Relaxed structures: Cmcm FeAl6(111) on R-3c AlF3(01-12)

1 cell of FeAl6(111) on 2 of AlF3(01-12), with [1-10] along [2-1-10]; the film is strained by +3.2% and −4.0% in the plane and +1.2% along its normal. The learned potential PET-MAD placed the film on the substrate, for up to three pairs of terminations. DFT then relaxed up to 6 Å on each side of the interface, with the rest of the substrate held and the rest of the film rigid, and the same atoms of each slab alone.

The strained slab of Cmcm FeAl6(111) alone (36 Al and 6 Fe atoms), relaxed in r2SCAN+rVV10:
42
Lattice="4.7951 0 0 0 9.9938 0 0 0 25.6" pbc="T T F"
Al 3.466 2.332 7.024
Al 2.053 4.811 7.158
Al 2.472 8.003 7.319
Al 0.1 6.807 7.402
Al 0.01 9.598 7.443
Fe 4.399 4.457 7.78
Al 0.983 2.51 8.194
Al 2.416 0.377 8.504
Al 3.328 6.081 9.393
Fe 3.665 8.53 9.497
Al 0.938 4.797 9.635
Al 3.429 3.198 9.686
Al 1.261 8.042 9.831
Al 0.01 0.667 9.976
Al 2.661 0.019 11.264
Al 1.378 2.599 11.336
Al 1.856 5.842 11.721
Al 4.145 7.49 11.685
Fe 3.74 2.175 11.928
Al 4.292 4.628 11.954
Al 0.33 0.28 12.625
Al 1.768 8.101 12.992
Al 2.584 3.763 13.655
Fe 3.135 6.217 13.666
Al 2.74 0.908 13.915
Al 0.215 2.573 13.869
Al 0.699 5.783 14.271
Al 4.226 8.367 14.332
Al 2.091 7.73 15.622
Al 0.848 0.393 15.715
Al 3.433 5.216 15.908
Al 1.122 3.586 15.978
Fe 3.246 9.878 16.105
Al 3.517 2.338 16.197
Al 4.487 8.055 17.095
Al 1.045 5.87 17.356
Fe 2.453 3.977 17.823
Al 2.088 8.847 18.135
Al 4.436 0.446 18.242
Al 2.056 1.639 18.301
Al 0.004 3.565 18.438
Al 3.351 6.103 18.531
